Relaxed surfaces of Y7N7Sn (P4/mmm)

Miller indices refer to the conventional cell with roughly a = 3.5 Å, c = 19.6 Å. A slab's termination, or an adsorbate's site, needn't be the most stable one. Unless it was free, the lattice is the bulk crystal's, which may come from another functional.

A (001) slab (7 N, 1 Sn and 7 Y atoms), relaxed in r2SCAN with the first 8 atoms held:
15
Lattice="3.4518 0 0 0 3.4518 0 0 0 32.4085" pbc="T T F"
N 0 0 12.515
Y 1.726 1.726 12.521
Y 0 0 14.963
N 1.726 1.726 14.963
N 0 0 17.411
Y 1.726 1.726 17.406
Y 0 0 19.851
N 1.726 1.726 19.894
N 0 0 7.718
Y 1.726 1.726 7.674
N 1.726 1.726 10.044
Y 0 0 10.06
N 0 0 22.235
Y 1.726 1.726 22.26
Sn 0 0 24.507

A (111) slab (35 N, 5 Sn and 35 Y atoms), relaxed in r2SCAN with the first 26 atoms held:
75
Lattice="4.8816 0 0 2.4408 19.7417 0 0 0 27.1036" pbc="T T F"
Y 2.441 3.945 11.581
N 4.882 3.988 11.586
N 2.441 6.284 11.872
Y 4.882 6.352 11.88
Sn 2.441 8.815 12.187
N 2.441 11.345 12.503
Y 4.882 11.277 12.494
N 4.882 13.641 12.789
Y 2.441 13.684 12.794
N 2.441 16.105 13.096
Y 4.882 16.111 13.096
Y 2.441 18.535 13.398
N 4.882 18.535 13.398
Y 2.441 1.217 13.7
N 4.882 1.222 13.701
Y 4.882 3.643 14.003
N 2.441 3.686 14.008
N 4.882 5.982 14.294
Y 2.441 6.05 14.303
Sn 4.882 8.513 14.609
Y 2.441 10.976 14.916
N 4.882 11.043 14.925
N 2.441 13.34 15.211
Y 4.882 13.382 15.216
Y 2.441 15.809 15.518
N 4.882 15.803 15.518
Y 4.882 12.008 7.808
N 2.441 12.098 7.858
Y 2.441 14.329 8.021
N 4.882 14.326 8.057
Y 4.882 16.733 8.311
N 2.441 16.787 8.365
Y 2.441 19.142 8.606
N 4.882 19.175 8.655
Y 2.441 1.802 8.907
N 4.882 1.831 8.959
Y 4.882 4.212 9.211
N 2.441 4.276 9.249
Y 2.441 6.56 9.532
N 4.882 6.509 9.562
Sn 4.882 8.819 9.641
Y 2.441 11.539 10.026
N 4.882 11.735 10.074
N 2.441 14.032 10.396
Y 4.882 14.01 10.404
Y 2.441 16.417 10.674
N 4.882 16.461 10.663
Y 4.882 18.841 10.975
N 2.441 18.87 10.975
N 2.441 1.541 11.264
Y 4.882 1.52 11.279
Y 4.882 18.234 15.817
N 2.441 18.226 15.857
Y 4.882 0.918 16.118
N 2.441 0.899 16.151
Y 2.441 3.339 16.393
N 4.882 3.348 16.445
N 2.441 5.634 16.724
Y 4.882 5.843 16.664
Sn 2.441 8.445 17.292
Y 4.882 10.749 17.282
N 2.441 10.778 17.273
Y 2.441 13.113 17.595
N 4.882 13.055 17.556
N 2.441 15.514 17.844
Y 4.882 15.532 17.886
Y 2.441 17.944 18.191
N 4.882 17.937 18.155
Y 2.441 0.617 18.488
N 4.882 0.639 18.453
Y 4.882 3.039 18.755
N 2.441 3.088 18.759
Y 2.441 5.384 18.987
N 4.882 5.437 18.987
Sn 4.882 7.605 19.498

A (110) slab (35 N, 5 Sn and 35 Y atoms), relaxed in r2SCAN:
75
Lattice="4.8816 0 0 0 19.5902 0 0 0 25.0632" pbc="T T F"
Sn 0 9.795 7.578
Y 0 0 7.702
N 2.441 0 7.745
N 0 2.424 7.748
Y 2.441 2.429 7.703
Y 0 4.867 7.715
N 2.441 4.907 7.739
Y 2.441 7.22 7.716
Y 2.441 12.37 7.716
Y 0 14.723 7.715
N 2.441 14.683 7.739
N 0 17.167 7.748
Y 2.441 17.161 7.703
N 0 7.163 7.798
N 0 12.427 7.798
Sn 2.441 9.795 9.986
N 0 0 10.07
Y 2.441 0 10.088
Y 0 2.445 10.092
N 2.441 2.445 10.068
N 0 4.899 10.081
Y 2.441 4.884 10.107
N 2.441 7.256 10.055
Y 0 7.356 10.081
Y 0 12.234 10.081
N 2.441 12.334 10.055
N 0 14.691 10.081
Y 2.441 14.706 10.107
Y 0 17.146 10.092
N 2.441 17.145 10.068
Y 0 0 12.532
N 2.441 0 12.532
N 0 2.433 12.532
Y 2.441 2.44 12.532
Y 0 4.906 12.532
N 2.441 4.935 12.532
N 0 7.223 12.532
Y 2.441 7.353 12.532
Sn 0 9.795 12.532
Y 2.441 12.238 12.532
N 0 12.367 12.532
Y 0 14.684 12.532
N 2.441 14.655 12.532
N 0 17.157 12.532
Y 2.441 17.15 12.532
N 0 0 14.993
Y 2.441 0 14.975
Y 0 2.445 14.971
N 2.441 2.445 14.995
N 0 4.899 14.982
Y 2.441 4.884 14.956
N 2.441 7.256 15.009
Y 0 7.356 14.982
Y 0 12.234 14.982
N 2.441 12.334 15.009
N 0 14.691 14.982
Y 2.441 14.706 14.956
Y 0 17.146 14.971
N 2.441 17.145 14.995
Sn 2.441 9.795 15.077
N 2.441 0 17.318
N 0 2.424 17.315
Y 0 4.867 17.348
N 2.441 4.907 17.324
N 0 7.163 17.265
Y 2.441 7.22 17.347
N 0 12.427 17.265
Y 2.441 12.37 17.347
Y 0 14.723 17.348
N 2.441 14.683 17.324
N 0 17.167 17.315
Y 0 0 17.361
Y 2.441 2.429 17.36
Y 2.441 17.161 17.36
Sn 0 9.795 17.485

A (113) slab (35 N, 5 Sn and 35 Y atoms), relaxed in r2SCAN with the first 40 atoms held:
75
Lattice="4.8816 0 0 2.4408 20.914 0 0 0 29.5664" pbc="T T F"
N 2.441 1.201 11.937
Y 4.882 1.16 11.922
Y 4.882 8.936 12.223
N 2.441 9 12.247
N 2.441 16.641 12.497
Y 4.882 16.641 12.497
N 4.882 3.368 12.747
Y 2.441 3.432 12.771
Y 2.441 11.208 13.072
N 4.882 11.168 13.057
Y 2.441 18.929 13.352
N 4.882 18.934 13.354
Sn 4.882 5.757 13.64
N 2.441 13.493 13.926
Y 4.882 13.499 13.928
Y 2.441 0.306 14.208
N 4.882 0.346 14.223
Y 2.441 8.081 14.509
N 4.882 8.146 14.533
Y 2.441 15.786 14.783
N 4.882 15.786 14.783
N 2.441 2.513 15.033
Y 4.882 2.578 15.057
N 2.441 10.313 15.343
Y 4.882 10.353 15.358
N 2.441 18.08 15.64
Y 4.882 18.074 15.638
Sn 2.441 4.902 15.926
Y 2.441 12.644 16.214
N 4.882 12.639 16.212
Y 2.441 20.365 16.495
N 4.882 20.405 16.51
Y 4.882 7.227 16.795
N 2.441 7.291 16.819
N 2.441 14.932 17.07
Y 4.882 14.932 17.07
Y 2.441 1.723 17.344
N 4.882 1.659 17.32
Y 2.441 9.499 17.644
N 4.882 9.458 17.629
Y 4.882 10.79 7.825
N 2.441 10.814 7.877
N 4.882 12.939 8.603
Y 2.441 12.967 8.571
Y 4.882 15.228 9.42
N 2.441 15.243 9.474
Y 2.441 9.818 9.88
N 4.882 9.942 9.933
Y 2.441 17.494 10.266
N 4.882 17.503 10.313
N 2.441 12.086 10.807
Y 4.882 12.084 10.824
Y 4.882 19.774 11.112
N 2.441 19.769 11.172
Sn 2.441 6.832 11.478
Y 2.441 14.362 11.647
N 4.882 14.394 11.631
Y 2.441 17.197 17.917
N 4.882 17.191 17.949
Sn 4.882 3.737 18.37
N 2.441 11.816 18.403
Y 4.882 11.79 18.451
N 2.441 19.475 18.783
Y 4.882 19.466 18.757
Y 2.441 14.062 19.298
N 4.882 14.078 19.256
N 2.441 0.738 19.674
Y 4.882 0.764 19.728
N 2.441 16.317 20.097
Y 4.882 16.316 20.147
Sn 2.441 2.91 20.351
Y 2.441 18.556 21.01
N 4.882 18.623 20.982
N 2.441 20.687 21.732
Y 4.882 20.726 21.845

A (112) slab (35 N, 5 Sn and 35 Y atoms), relaxed in r2SCAN with the first 27 atoms held:
75
Lattice="4.8816 0 0 0 20.1892 0 0 0 28.3102" pbc="T T F"
N 0 0.015 12.379
Y 2.441 0.009 12.377
Y 0 10.142 12.387
N 2.441 10.208 12.403
Y 0 2.382 12.969
N 2.441 2.424 12.979
N 0 12.454 12.963
Y 2.441 12.495 12.973
N 0 4.669 13.538
Y 2.441 4.736 13.555
Y 0 14.868 13.564
N 2.441 14.863 13.563
Sn 0 7.144 14.155
N 0 17.238 14.155
Y 2.441 17.238 14.155
Y 0 19.608 14.746
N 2.441 19.614 14.747
N 0 9.618 14.772
Y 2.441 9.552 14.755
N 0 1.834 15.347
Y 2.441 1.792 15.337
Y 0 11.905 15.342
N 2.441 11.864 15.331
Y 0 4.146 15.923
N 2.441 4.079 15.907
N 0 14.273 15.932
Y 2.441 14.278 15.933
Y 0 11.435 7.742
N 2.441 11.5 7.857
N 0 13.644 8.345
Y 2.441 13.698 8.311
Y 0 16.061 8.891
N 2.441 16.082 8.938
Sn 0 8.488 9.478
N 0 18.416 9.52
Y 2.441 18.413 9.473
N 0 10.722 10.005
Y 2.441 10.719 9.988
Y 0 0.581 10.064
N 2.441 0.592 10.11
Y 2.441 2.949 10.643
Y 0 13.098 10.636
N 2.441 13.087 10.605
N 0 2.991 10.692
Y 0 5.252 11.244
N 0 15.458 11.171
Y 2.441 15.462 11.201
N 2.441 5.21 11.26
Sn 2.441 7.64 11.622
Y 0 17.833 11.793
N 2.441 17.843 11.772
Y 0 16.643 16.517
N 2.441 16.634 16.538
Sn 2.441 6.648 16.689
N 2.441 9.077 17.05
Y 0 9.036 17.067
N 0 19.018 17.139
Y 2.441 19.014 17.109
N 0 11.296 17.618
Y 0 1.189 17.674
N 2.441 1.201 17.705
Y 2.441 11.338 17.667
Y 0 13.707 18.246
N 2.441 13.696 18.2
N 0 3.566 18.305
Y 2.441 3.568 18.323
Sn 0 5.8 18.832
N 0 16.061 18.79
Y 2.441 16.064 18.837
Y 0 18.416 19.419
N 2.441 18.395 19.372
N 0 0.643 19.965
Y 2.441 0.589 19.999
N 2.441 2.788 20.453
Y 0 2.853 20.568

A (211) slab (49 N, 7 Sn and 49 Y atoms), relaxed in r2SCAN with the first 39 atoms held:
105
Lattice="7.7185 0 0 -3.0874 19.6509 0 0 0 26.4467" pbc="T T F"
N 5.403 0.546 11.302
Sn 0 10.371 11.302
N 0 7.829 11.503
Y 2.316 17.762 11.494
Y 0 5.479 11.688
N 2.316 15.281 11.69
N 0 3.047 11.88
Y 2.316 12.906 11.877
Y 0 0.606 12.072
Y 2.316 7.958 12.267
N 4.631 17.817 12.264
N 2.316 5.583 12.454
Y 4.631 15.384 12.456
Y 2.316 3.102 12.649
N 4.631 13.035 12.641
N 2.316 0.667 12.841
Sn 4.631 10.492 12.841
N 4.631 7.95 13.042
Y -0.772 17.883 13.033
Y 4.631 5.601 13.227
N -0.772 15.402 13.229
N 4.631 3.168 13.418
Y -0.772 13.027 13.416
Y 4.631 0.728 13.611
Y -0.772 8.079 13.806
N 1.544 17.938 13.803
N -0.772 5.704 13.993
Y 1.544 15.506 13.995
Y 6.947 3.223 14.188
N 1.544 13.156 14.18
N 6.947 0.788 14.38
Sn 1.544 10.614 14.38
N 1.544 8.071 14.581
Y 3.859 18.004 14.572
Y 1.544 5.722 14.766
N 3.859 15.523 14.768
N 1.544 3.289 14.957
Y 3.859 13.148 14.955
Y 1.544 0.849 15.15
Y 4.071 7.403 7.741
N 4.112 5.215 7.951
Y 4.104 2.721 8.081
N 4.105 0.35 8.313
Sn 6.12 9.903 8.294
Y 1.013 17.537 8.432
N 6.166 7.646 8.555
Y 6.234 5.221 8.738
N 1.016 15.096 8.682
Y 1.029 12.845 8.81
N 6.175 2.831 8.906
Y 6.218 0.375 9.071
Y 0.705 7.715 9.317
N 3.086 17.618 9.265
Y 3.155 15.186 9.446
N 0.714 5.381 9.494
Sn 3.128 10.119 9.455
Y 0.696 2.842 9.658
N 3.07 12.892 9.661
N 3.116 7.654 9.795
N 0.706 0.458 9.881
Y 3.05 5.323 10.038
Y -2.382 17.654 10.034
N 3.076 2.908 10.143
N -2.372 15.191 10.257
Y 3.051 0.469 10.362
Y 5.308 12.817 10.409
N -0.007 17.696 10.483
Y 5.37 7.897 10.815
N -0.007 12.922 10.849
Y -0.039 15.268 10.763
N 5.409 5.437 10.944
Y 5.378 2.978 11.175
N -1.55 18.09 15.27
Y 3.902 8.167 15.43
Y -1.499 15.614 15.498
N -1.567 13.294 15.624
N 3.86 5.81 15.688
Y 3.896 3.357 15.903
N 6.227 8.13 15.969
Sn -1.621 10.501 16.039
N 3.862 0.965 16.081
Y 6.241 5.824 16.241
Y 0.819 18.148 16.27
N 6.245 3.433 16.352
N 0.79 15.758 16.424
Y 6.239 0.956 16.62
Y 0.876 13.272 16.734
N 3.157 18.281 16.723
Y 0.742 8.321 16.76
N 0.767 5.959 16.982
N 3.179 13.551 17.047
Y 3.166 15.748 16.997
Y 0.722 3.452 17.201
N 0.762 1.074 17.356
N 2.901 8.235 17.506
Y -2.362 18.238 17.559
Sn 3.221 10.346 17.707
N -2.326 15.867 17.71
Y 2.852 5.924 17.805
N 2.845 3.579 17.92
Y 5.399 13.397 17.858
Y 2.841 1.085 18.191
N -0.247 18.445 18.27
N -0.282 13.765 18.524
Y -0.243 15.911 18.555
